Relaxed point defects in SiAl2Ni3 (P-3m1)

Each is one defect in a periodic cell, named by the atoms that it adds and removes. Nearby atoms may have rearranged, and its site needn't be the most stable one. Unless it was free, the lattice is the bulk crystal's, which may come from another functional.

One interstitial H atom (Al16HNi24Si8), relaxed in PBEsol with the lattice free:
49
Lattice="7.9999 0 0 0 0.0018 -9.8842 11.9998 6.9462 -9.8855" pbc="T T T"
Ni 11.999 6.879 -17.52
Al 15.999 4.682 -16.511
Ni 13.967 5.824 -15.579
Ni 18.031 5.824 -15.579
Si 10.011 3.499 -14.825
Si 13.987 3.499 -14.825
Si 11.999 6.91 -14.713
Ni 11.999 4.598 -14.077
Ni 15.999 4.675 -14.076
Al 7.999 2.328 -13.136
Al 13.989 5.795 -13.15
Al 18.009 5.795 -13.15
Ni 10.008 3.476 -12.373
Ni 13.99 3.476 -12.373
Ni 15.999 6.932 -12.389
Al 11.999 4.633 -11.569
Al 15.999 4.632 -11.58
Ni 7.999 2.33 -10.661
Ni 14.012 5.799 -10.652
Ni 17.986 5.799 -10.652
Ni 11.999 2.341 -10.63
Si 3.999 0.019 -9.902
Si 10.002 3.484 -9.896
Si 13.996 3.484 -9.896
Ni 15.999 4.646 -9.167
Ni 5.995 1.174 -9.133
Ni 10.003 1.174 -9.133
Ni 11.999 4.641 -9.143
Al 7.999 2.362 -8.255
Al 11.999 2.34 -8.213
Al 14.027 5.775 -8.225
Al 17.971 5.775 -8.225
Ni 3.999 0.023 -7.436
Ni 6.009 3.472 -7.394
Ni 9.989 3.472 -7.394
H 7.999 1.193 -6.658
Al 2.012 1.157 -6.637
Al 5.987 1.157 -6.637
Al 11.999 4.644 -6.631
Ni 11.999 2.324 -5.702
Ni 7.999 2.457 -5.644
Si 3.999 0.015 -4.953
Ni 6.024 1.163 -4.22
Ni 9.975 1.163 -4.22
Al 3.999 2.3 -3.274
Ni 7.999 0.013 -2.412
Al 5.983 1.169 -1.685
Al 10.016 1.169 -1.685
Si 7.999 0.011 -0.058
